Relaxed structures from a DFT study of vanadium (V, which isn't a vacancy) on B's site in BN (F-43m)

They can include metastable forms and reference structures, such as a clean host or a free molecule. Learned potentials proposed many of the starting structures, and made any amorphous part.

A periodic cell (B127N128V, charge +1, net moment 1 μB), relaxed in HSE06:
256
Lattice="-7.1926 7.1926 7.1926 7.1926 -7.1926 7.1926 7.1926 7.1926 -7.1926" pbc="T T T"
B 7.196 5.344 -5.337
B 5.344 7.196 -5.337
N 4.495 4.495 -4.494
N 8.094 4.467 -4.463
N 6.291 6.291 -4.482
N 4.466 8.095 -4.463
B 3.597 3.597 -3.597
B 7.192 3.58 -3.578
B 5.388 5.388 -3.583
B 3.579 7.192 -3.578
N 4.5 2.699 -2.699
N 8.091 2.689 -2.688
N 2.699 4.5 -2.699
N 6.293 4.492 -2.691
N 4.492 6.293 -2.691
N 2.689 8.091 -2.688
B 7.192 1.794 -1.794
B 10.781 1.803 -1.803
B 5.396 3.596 -1.794
B 8.989 3.594 -1.794
B 3.596 5.397 -1.794
B 7.192 5.393 -1.792
B 1.793 7.192 -1.794
B 5.393 7.192 -1.792
B 3.594 8.989 -1.794
B 1.803 10.781 -1.803
N 4.496 0.899 -0.9
N 8.091 0.897 -0.897
N 2.719 2.72 -0.903
N 6.293 2.696 -0.897
N 9.888 2.698 -0.898
N 0.899 4.496 -0.9
N 4.5 4.5 -0.897
N 8.091 4.495 -0.898
N 2.695 6.293 -0.897
N 6.294 6.294 -0.897
N 0.897 8.092 -0.897
N 4.494 8.091 -0.898
N 2.697 9.888 -0.898
V 0 0 0
B 3.605 0 0
B 7.192 0 0
B 10.78 0 0
B 1.842 1.842 -0.003
B 5.397 1.798 0.001
B 8.988 1.798 0
B 0 3.605 0
B 3.609 3.609 0.001
B 7.192 3.595 0
B 1.798 5.397 0.001
B 5.397 5.397 0.001
B 0 7.193 0
B 3.595 7.193 0
B 1.798 8.988 0
B 0 10.78 0
N 4.496 -0.899 0.901
N 8.091 -0.897 0.898
N 11.685 -0.898 0.9
N 2.699 0.898 0.9
N 6.293 0.897 0.898
N 9.889 0.899 0.901
N 0.898 2.7 0.9
N 4.497 2.698 0.899
N 8.092 2.696 0.898
N -0.9 4.496 0.901
N 2.697 4.497 0.899
N 6.294 4.495 0.898
N 0.897 6.294 0.898
N 4.494 6.294 0.898
N -0.897 8.092 0.898
N 2.695 8.092 0.898
N 0.899 9.889 0.901
N -0.898 11.686 0.9
N 1.016 -1.017 1.043
N -1.017 1.017 1.043
B 3.611 -1.803 1.807
B 7.192 -1.794 1.794
B 10.781 -1.803 1.804
B 5.397 0.001 1.799
B 8.988 -0.001 1.799
B 3.604 1.803 1.804
B 7.193 1.794 1.794
B 10.773 1.803 1.807
B -1.803 3.612 1.807
B 1.803 3.604 1.804
B 5.396 3.594 1.795
B 8.989 3.596 1.795
B 0 5.397 1.799
B 3.594 5.396 1.795
B 7.193 5.393 1.793
B -1.794 7.192 1.794
B 1.793 7.193 1.794
B 5.393 7.193 1.793
B -0.001 8.988 1.799
B 3.596 8.989 1.795
B -1.803 10.781 1.804
B 1.803 10.774 1.807
B 1.848 -0.004 1.856
B -0.004 1.849 1.856
N 4.5 -2.699 2.7
N 8.091 -2.689 2.689
N 2.726 -0.902 2.73
N 6.293 -0.898 2.697
N 9.887 -0.899 2.7
N 0.902 0.902 2.711
N 4.498 0.899 2.7
N 8.091 0.898 2.697
N -0.902 2.726 2.73
N 2.697 2.698 2.699
N 6.294 2.689 2.689
N 9.885 2.699 2.7
N -2.7 4.5 2.7
N 0.899 4.498 2.7
N 4.492 4.492 2.69
N 8.092 4.492 2.692
N -0.898 6.294 2.697
N 2.689 6.295 2.689
N 6.292 6.292 2.692
N -2.689 8.091 2.689
N 0.898 8.092 2.697
N 4.492 8.092 2.692
N -0.899 9.887 2.7
N 2.699 9.885 2.7
B 3.597 -3.597 3.597
B 7.192 -3.58 3.578
B 1.805 -1.805 3.617
B 5.397 -1.795 3.598
B 8.988 -1.795 3.595
B 0 0 3.612
B 3.613 0.001 3.615
B 7.192 0 3.597
B -1.806 1.805 3.617
B 1.804 1.804 3.61
B 5.397 1.795 3.595
B 8.988 1.796 3.598
B -3.597 3.597 3.597
B 0.001 3.613 3.615
B 3.596 3.596 3.596
B 7.193 3.58 3.578
B -1.796 5.397 3.598
B 1.795 5.397 3.595
B 5.387 5.387 3.577
B 0 7.193 3.597
B 3.579 7.194 3.578
B -1.795 8.988 3.595
B 1.795 8.988 3.598
N 4.495 -4.495 4.494
N 2.7 -2.701 4.503
N 6.293 -2.695 4.494
N 0.9 -0.9 4.501
N 4.503 -0.898 4.504
N 8.09 -0.899 4.496
N -0.901 0.9 4.501
N 2.7 0.9 4.502
N 6.295 0.899 4.496
N -2.701 2.701 4.503
N 0.899 2.7 4.502
N 4.493 2.693 4.493
N 8.091 2.695 4.494
N -4.495 4.495 4.494
N -0.898 4.504 4.504
N 2.692 4.493 4.493
N 6.29 4.467 4.464
N -2.695 6.294 4.494
N 0.899 6.295 4.496
N 4.466 6.291 4.464
N -0.899 8.09 4.496
N 2.694 8.092 4.494
B 7.189 5.344 5.338
B 5.344 7.189 5.338
B 5.389 -3.588 5.389
B 8.995 -3.581 5.386
B 3.599 -1.796 5.399
B 7.192 -1.795 5.394
B 1.799 0.001 5.4
B 5.399 0 5.399
B 0 1.8 5.4
B 3.596 1.796 5.399
B 7.193 1.795 5.394
B -1.796 3.599 5.399
B 1.796 3.596 5.399
B 5.389 3.581 5.386
B -3.589 5.39 5.389
B 0 5.399 5.399
B 3.581 5.39 5.386
B -1.795 7.192 5.394
B 1.795 7.193 5.394
B -3.581 8.996 5.386
N 6.176 6.176 6.151
N 6.294 -4.493 6.293
N 4.495 -2.696 6.294
N 2.698 -0.898 6.295
N 6.295 -0.899 6.295
N 0.898 0.898 6.295
N 4.497 0.899 6.296
N -0.899 2.698 6.295
N 2.692 2.692 6.296
N 6.293 2.696 6.293
N -2.696 4.495 6.294
N 0.899 4.497 6.296
N 4.473 4.473 6.289
N 8.091 4.493 6.293
N -4.493 6.295 6.293
N -0.899 6.296 6.295
N 2.696 6.293 6.293
N 4.493 8.091 6.293
B 5.35 -5.35 7.197
B 3.583 -3.583 7.192
B 1.795 -1.796 7.193
B 5.395 -1.796 7.193
B 0 0 7.193
B 3.597 0 7.193
B -1.796 1.796 7.193
B 1.795 1.796 7.193
B 5.395 1.796 7.193
B -3.584 3.583 7.192
B 0 3.598 7.193
B 3.583 3.583 7.194
B -5.351 5.35 7.197
B -1.796 5.395 7.193
B 1.795 5.395 7.193
B 5.35 5.35 7.189
N 4.473 -4.473 8.097
N 2.692 -2.692 8.091
N 0.898 -0.898 8.091
N 4.497 -0.899 8.091
N -0.899 0.898 8.091
N 2.698 0.899 8.091
N -2.693 2.692 8.091
N 0.898 2.698 8.091
N 4.495 2.696 8.092
N -4.473 4.473 8.097
N -0.9 4.497 8.091
N 2.695 4.495 8.092
B 3.596 -1.796 8.988
B 1.799 -0.001 8.986
B -0.001 1.8 8.986
B 3.599 1.796 8.987
B -1.796 3.596 8.988
B 1.796 3.599 8.987
N 2.7 -0.9 9.884
N 0.9 0.9 9.885
N -0.9 2.7 9.884
N 2.7 2.701 9.883
B 1.804 -1.804 10.776
B 0 0 10.774
B 3.613 -0.001 10.771
B -1.804 1.804 10.776
B 1.805 1.805 10.769
N 0.902 -0.902 11.675
N -0.902 0.902 11.675
N 2.726 0.902 11.656
N 0.902 2.726 11.656
B 1.848 0.004 12.53
B 0.003 1.849 12.53
N 1.016 1.017 13.343

A periodic cell (B127N128V, net moment 2 μB), relaxed in HSE06:
256
Lattice="-7.1926 7.1926 7.1926 7.1926 -7.1926 7.1926 7.1926 7.1926 -7.1926" pbc="T T T"
B 7.218 5.351 -5.351
B 5.351 7.218 -5.351
N 4.498 4.498 -4.498
N 8.099 4.458 -4.458
N 6.296 6.296 -4.491
N 4.458 8.099 -4.458
B 3.601 3.601 -3.601
B 7.196 3.58 -3.58
B 5.395 5.395 -3.594
B 3.58 7.196 -3.58
N 4.505 2.704 -2.703
N 8.092 2.687 -2.687
N 2.703 4.505 -2.703
N 6.296 4.495 -2.695
N 4.495 6.296 -2.695
N 2.687 8.092 -2.687
B 3.614 1.809 -1.809
B 7.193 1.794 -1.794
B 10.787 1.797 -1.797
B 1.808 3.614 -1.809
B 5.4 3.601 -1.798
B 8.991 3.592 -1.793
B 3.6 5.4 -1.798
B 7.193 5.394 -1.796
B 1.793 7.194 -1.794
B 5.394 7.194 -1.796
B 3.592 8.991 -1.793
B 1.797 10.787 -1.797
N 1.049 1.049 -1.049
N 4.498 0.901 -0.901
N 8.091 0.897 -0.897
N 11.684 0.897 -0.897
N 2.734 2.734 -0.906
N 6.294 2.697 -0.898
N 9.887 2.698 -0.897
N 0.901 4.499 -0.901
N 4.505 4.506 -0.899
N 8.091 4.495 -0.898
N 2.697 6.295 -0.898
N 6.295 6.296 -0.899
N 0.897 8.091 -0.897
N 4.495 8.091 -0.898
N 2.698 9.887 -0.897
N 0.896 11.684 -0.897
V 0 0 0
B 3.6 0 0
B 7.192 0 0
B 10.785 0 0
B 1.841 1.842 -0.025
B 5.396 1.798 -0.001
B 8.989 1.798 0.001
B 0 3.6 0
B 3.612 3.613 -0.004
B 7.192 3.596 0
B 1.798 5.396 -0.001
B 5.399 5.399 -0.001
B 0 7.193 0
B 3.596 7.193 0
B 1.798 8.989 0.001
B 0 10.785 0
N 4.498 -0.901 0.902
N 8.091 -0.897 0.897
N 11.684 -0.897 0.897
N 2.701 0.897 0.897
N 6.294 0.897 0.897
N 9.886 0.901 0.902
N 0.896 2.701 0.897
N 4.498 2.698 0.897
N 8.09 2.697 0.899
N -0.902 4.499 0.902
N 2.698 4.498 0.897
N 6.294 4.495 0.898
N 0.897 6.294 0.897
N 4.495 6.294 0.898
N -0.897 8.091 0.897
N 2.697 8.091 0.899
N 0.901 9.887 0.902
N -0.897 11.684 0.897
N 1.049 -1.049 1.05
N -1.05 1.049 1.05
B 3.614 -1.809 1.809
B 7.193 -1.794 1.794
B 10.787 -1.797 1.797
B 1.841 -0.026 1.842
B 5.396 -0.001 1.798
B 8.989 0.001 1.798
B -0.026 1.842 1.842
B 3.598 1.797 1.797
B 7.191 1.794 1.794
B 10.771 1.809 1.809
B -1.809 3.614 1.809
B 1.797 3.598 1.797
B 5.394 3.592 1.793
B 8.985 3.6 1.798
B -0.001 5.396 1.798
B 3.592 5.394 1.793
B 7.191 5.394 1.797
B -1.794 7.194 1.794
B 1.793 7.192 1.794
B 5.394 7.192 1.797
B 0.001 8.989 1.798
B 3.6 8.985 1.798
B -1.797 10.787 1.797
B 1.808 10.771 1.809
N 4.505 -2.704 2.704
N 8.092 -2.687 2.687
N 2.734 -0.906 2.734
N 6.294 -0.899 2.697
N 9.887 -0.897 2.698
N 0.896 0.897 2.702
N 4.498 0.897 2.698
N 8.09 0.899 2.697
N -0.907 2.734 2.734
N 2.694 2.694 2.694
N 6.293 2.687 2.687
N 9.88 2.704 2.704
N -2.704 4.505 2.704
N 0.896 4.498 2.698
N 4.489 4.489 2.688
N 8.089 4.495 2.695
N -0.899 6.295 2.697
N 2.687 6.293 2.687
N 6.291 6.291 2.694
N -2.687 8.092 2.687
N 0.898 8.091 2.697
N 4.495 8.089 2.695
N -0.897 9.887 2.698
N 2.703 9.88 2.704
B 3.601 -3.602 3.602
B 7.196 -3.58 3.58
B 1.808 -1.809 3.614
B 5.4 -1.798 3.601
B 8.991 -1.793 3.592
B 0 0 3.601
B 3.612 -0.004 3.613
B 7.192 0 3.596
B -1.809 1.809 3.614
B 1.797 1.797 3.599
B 5.394 1.793 3.592
B 8.985 1.798 3.601
B -3.602 3.601 3.602
B -0.004 3.613 3.613
B 3.591 3.591 3.591
B 7.189 3.58 3.58
B -1.799 5.4 3.601
B 1.793 5.394 3.592
B 5.384 5.384 3.579
B -3.58 7.196 3.58
B 0 7.193 3.596
B 3.58 7.189 3.58
B -1.793 8.991 3.592
B 1.798 8.985 3.601
N 4.498 -4.498 4.499
N 8.099 -4.458 4.459
N 2.703 -2.704 4.505
N 6.296 -2.695 4.495
N 0.901 -0.901 4.499
N 4.506 -0.9 4.506
N 8.091 -0.898 4.496
N -0.902 0.901 4.499
N 2.698 0.897 4.498
N 6.294 0.898 4.496
N -2.704 2.704 4.505
N 0.896 2.698 4.498
N 4.489 2.687 4.489
N 8.089 2.695 4.495
N -4.499 4.498 4.499
N -0.9 4.506 4.506
N 2.687 4.489 4.489
N 6.286 4.458 4.459
N -2.695 6.296 4.495
N 0.898 6.294 4.496
N 4.458 6.286 4.459
N -4.459 8.099 4.459
N -0.898 8.091 4.496
N 2.694 8.089 4.495
B 7.218 -5.351 5.351
B 5.395 -3.594 5.396
B 3.6 -1.798 5.4
B 7.193 -1.797 5.394
B 1.798 -0.001 5.396
B 5.399 -0.001 5.399
B -0.001 1.798 5.396
B 3.592 1.793 5.394
B 7.191 1.797 5.394
B -1.799 3.6 5.4
B 1.793 3.592 5.394
B 5.384 3.579 5.384
B -3.595 5.395 5.396
B -0.001 5.399 5.399
B 3.578 5.384 5.384
B 7.167 5.351 5.351
B -5.351 7.218 5.351
B -1.797 7.194 5.394
B 1.796 7.192 5.394
B 5.351 7.167 5.351
N 6.143 6.143 6.143
N 6.296 -4.491 6.296
N 4.495 -2.695 6.296
N 2.697 -0.899 6.295
N 6.295 -0.899 6.296
N 0.897 0.897 6.294
N 4.495 0.898 6.294
N -0.899 2.697 6.295
N 2.687 2.687 6.293
N 6.291 2.694 6.291
N -2.695 4.495 6.296
N 0.898 4.495 6.294
N 4.458 4.458 6.286
N -4.491 6.296 6.296
N -0.899 6.296 6.296
N 2.694 6.291 6.291
B 5.351 -5.351 7.218
B 3.58 -3.58 7.197
B 1.793 -1.794 7.194
B 5.394 -1.797 7.194
B 0 0 7.193
B 3.596 0 7.193
B -1.794 1.794 7.194
B 1.793 1.794 7.192
B 5.394 1.797 7.192
B -3.58 3.58 7.197
B 0 3.596 7.193
B 3.58 3.58 7.189
B -5.351 5.351 7.218
B -1.797 5.394 7.194
B 1.796 5.394 7.192
B 5.351 5.351 7.167
N 4.458 -4.458 8.099
N 2.687 -2.687 8.092
N 0.897 -0.897 8.092
N 4.495 -0.898 8.091
N -0.897 0.897 8.092
N 2.697 0.899 8.091
N -2.687 2.687 8.092
N 0.898 2.697 8.091
N 4.495 2.695 8.089
N -4.459 4.458 8.099
N -0.898 4.495 8.091
N 2.694 4.495 8.089
B 3.592 -1.793 8.991
B 1.798 0.001 8.989
B 0.001 1.798 8.989
B 3.6 1.798 8.986
B -1.793 3.592 8.991
B 1.798 3.6 8.986
N 2.698 -0.897 9.887
N 0.901 0.901 9.887
N -0.897 2.698 9.887
N 2.703 2.704 9.88
B 1.797 -1.797 10.787
B 0 0 10.785
B -1.797 1.797 10.787
B 1.808 1.809 10.771
N 0.896 -0.897 11.684
N -0.897 0.897 11.684

A periodic cell (B127N128V, charge -1, net moment 3 μB), relaxed in HSE06:
256
Lattice="-7.1926 7.1926 7.1926 7.1926 -7.1926 7.1926 7.1926 7.1926 -7.1926" pbc="T T T"
B 7.232 5.364 -5.36
B 5.363 7.231 -5.361
N 4.5 4.501 -4.5
N 8.101 4.456 -4.455
N 6.298 6.299 -4.491
N 4.456 8.101 -4.455
B 3.604 3.605 -3.603
B 7.199 3.582 -3.581
B 5.401 5.401 -3.6
B 3.582 7.2 -3.581
N 4.508 2.706 -2.705
N 8.093 2.686 -2.686
N 2.706 4.508 -2.705
N 6.298 4.496 -2.695
N 4.496 6.298 -2.695
N 2.686 8.093 -2.686
B 3.611 1.813 -1.806
B 7.194 1.794 -1.794
B 10.791 1.793 -1.793
B 1.813 3.612 -1.806
B 5.401 3.603 -1.8
B 8.993 3.591 -1.792
B 3.603 5.401 -1.8
B 7.196 5.395 -1.799
B 1.794 7.195 -1.794
B 5.395 7.196 -1.799
B 3.591 8.994 -1.792
B 1.792 10.792 -1.793
N 1.067 1.066 -1.051
N 4.5 0.903 -0.902
N 8.091 0.897 -0.897
N 2.741 2.741 -0.905
N 6.296 2.698 -0.899
N 9.888 2.697 -0.895
N 0.903 4.5 -0.902
N 4.509 4.509 -0.901
N 8.092 4.495 -0.897
N 2.698 6.296 -0.899
N 6.296 6.297 -0.899
N 0.896 8.092 -0.897
N 4.495 8.092 -0.897
N 2.697 9.888 -0.895
B 3.596 0.003 0.003
B 7.192 0 0
B 1.822 1.822 -0.022
B 5.394 1.798 -0.002
B 8.991 1.798 0.002
B 0.003 3.596 0.003
B 3.612 3.612 -0.007
B 7.193 3.596 0
B 1.798 5.394 -0.002
B 5.399 5.4 -0.002
B -0.001 7.193 0
B 3.596 7.193 0
B 1.797 8.992 0.002
N 4.5 -0.902 0.903
N 8.091 -0.897 0.897
N 2.709 0.898 0.898
N 6.294 0.896 0.896
N 9.887 0.902 0.902
N 0.897 2.709 0.898
N 4.499 2.698 0.895
N 8.091 2.697 0.898
N -0.903 4.5 0.903
N 2.698 4.499 0.895
N 6.294 4.495 0.897
N 0.895 6.294 0.896
N 4.495 6.294 0.897
N -0.897 8.092 0.897
N 2.697 8.091 0.898
N 0.901 9.887 0.902
N 1.065 -1.051 1.064
N -1.052 1.062 1.061
B 3.611 -1.807 1.813
B 7.194 -1.794 1.794
B 10.791 -1.794 1.793
B 1.822 -0.022 1.821
B 5.394 -0.002 1.798
B 8.991 0.002 1.798
B -0.023 1.821 1.82
B 3.595 1.792 1.792
B 7.191 1.792 1.792
B 10.774 1.81 1.81
B -1.807 3.611 1.813
B 1.792 3.595 1.792
B 5.392 3.589 1.79
B 8.985 3.601 1.8
B -0.003 5.394 1.798
B 3.589 5.392 1.79
B 7.19 5.394 1.798
B -1.794 7.194 1.794
B 1.791 7.191 1.792
B 5.394 7.191 1.798
B 0.001 8.992 1.798
B 3.601 8.985 1.8
B -1.794 10.792 1.793
B 1.809 10.774 1.81
N 4.508 -2.705 2.706
N 8.093 -2.686 2.686
N 2.74 -0.906 2.74
N 6.296 -0.899 2.698
N 9.888 -0.895 2.697
N 0.897 0.897 2.708
N 4.499 0.894 2.698
N 8.091 0.898 2.697
N -0.906 2.739 2.739
N 2.692 2.692 2.692
N 6.292 2.682 2.682
N 9.878 2.705 2.705
N -2.706 4.508 2.706
N 0.894 4.499 2.698
N 4.485 4.485 2.682
N 8.088 4.494 2.694
N -0.9 6.296 2.698
N 2.681 6.293 2.681
N 6.289 6.289 2.693
N -2.686 8.093 2.686
N 0.898 8.091 2.697
N 4.494 8.088 2.694
N -0.896 9.888 2.697
N 2.705 9.879 2.705
B 3.604 -3.603 3.605
B 7.199 -3.581 3.582
B 1.813 -1.807 3.611
B 5.401 -1.8 3.603
B 8.993 -1.792 3.592
B 0.003 0.003 3.596
B 3.612 -0.008 3.612
B 7.193 0 3.597
B -1.807 1.812 3.611
B 1.792 1.792 3.595
B 5.392 1.789 3.59
B 8.985 1.8 3.602
B -3.604 3.604 3.605
B -0.008 3.611 3.612
B 3.586 3.586 3.586
B 7.185 3.575 3.575
B -1.801 5.401 3.603
B 1.789 5.392 3.589
B 5.378 5.379 3.575
B -3.581 7.2 3.582
B -0.001 7.193 3.596
B 3.574 7.185 3.575
B 7.191 7.192 3.598
B -1.792 8.994 3.592
B 1.799 8.985 3.602
N 6.282 4.442 4.443
N 4.442 6.283 4.442
N 4.5 -4.5 4.501
N 8.101 -4.455 4.456
N 2.706 -2.705 4.508
N 6.298 -2.695 4.496
N 0.903 -0.902 4.5
N 4.509 -0.901 4.509
N 8.092 -0.897 4.496
N -0.903 0.903 4.5
N 2.697 0.894 4.499
N 6.294 0.897 4.496
N -2.706 2.706 4.508
N 0.894 2.698 4.499
N 4.485 2.682 4.485
N 8.088 2.694 4.495
N -4.501 4.501 4.501
N -0.901 4.508 4.509
N 2.681 4.485 4.485
N -2.696 6.298 4.496
N 0.897 6.294 4.495
N 8.085 6.296 4.492
N -4.455 8.102 4.455
N -0.898 8.092 4.495
N 2.693 8.088 4.494
N 6.295 8.086 4.492
B 7.152 5.347 5.347
B 5.346 7.154 5.348
B 7.233 -5.359 5.364
B 5.401 -3.6 5.401
B 3.603 -1.8 5.401
B 7.196 -1.799 5.395
B 1.798 -0.003 5.394
B 5.399 -0.003 5.4
B -0.003 1.798 5.394
B 3.589 1.789 5.392
B 7.19 1.798 5.394
B -1.801 3.603 5.401
B 1.789 3.589 5.392
B 5.378 3.575 5.379
B -3.6 5.401 5.401
B -0.003 5.399 5.4
B 3.575 5.378 5.379
B -5.358 7.233 5.363
B -1.799 7.196 5.395
B 1.797 7.19 5.394
N 6.085 6.087 6.089
N 6.299 -4.491 6.299
N 4.496 -2.695 6.298
N 2.698 -0.899 6.296
N 6.296 -0.899 6.297
N 0.895 0.895 6.295
N 4.495 0.897 6.295
N -0.9 2.698 6.296
N 2.681 2.681 6.293
N 6.289 2.693 6.29
N 4.441 4.441 6.283
N -2.696 4.496 6.298
N 0.896 4.495 6.294
N 8.085 4.491 6.296
N -4.49 6.299 6.299
N -0.899 6.296 6.297
N 2.692 6.289 6.289
N 4.49 8.086 6.295
V 7.153 7.149 7.146
B 5.363 -5.361 7.232
B 3.582 -3.581 7.2
B 1.794 -1.794 7.195
B 5.395 -1.799 7.196
B -0.001 0 7.193
B 3.596 -0.001 7.193
B -1.794 1.794 7.195
B 1.791 1.791 7.191
B 5.394 1.798 7.191
B -3.581 3.582 7.2
B -0.001 3.596 7.193
B 3.574 3.574 7.186
B 7.191 3.597 7.192
B 5.346 5.348 7.155
B -5.359 5.363 7.233
B -1.799 5.395 7.196
B 1.797 5.394 7.191
B 3.597 7.191 7.192
N 4.456 -4.455 8.101
N 2.686 -2.686 8.093
N 0.896 -0.897 8.092
N 4.495 -0.898 8.092
N -0.897 0.897 8.092
N 2.696 0.898 8.091
N -2.686 2.686 8.093
N 0.898 2.697 8.091
N 4.494 2.693 8.089
N -4.455 4.456 8.102
N -0.898 4.495 8.092
N 2.693 4.494 8.089
N 6.295 4.491 8.086
N 4.489 6.295 8.086
B 3.591 -1.792 8.994
B 1.797 0.002 8.992
B 0.001 1.798 8.992
B 3.601 1.8 8.986
B -1.792 3.591 8.994
B 1.799 3.601 8.986
N 2.697 -0.896 9.889
N 0.901 0.902 9.887
N -0.896 2.697 9.888
N 2.705 2.705 9.879
B 1.793 -1.794 10.793
B -1.794 1.793 10.792
B 1.81 1.81 10.774
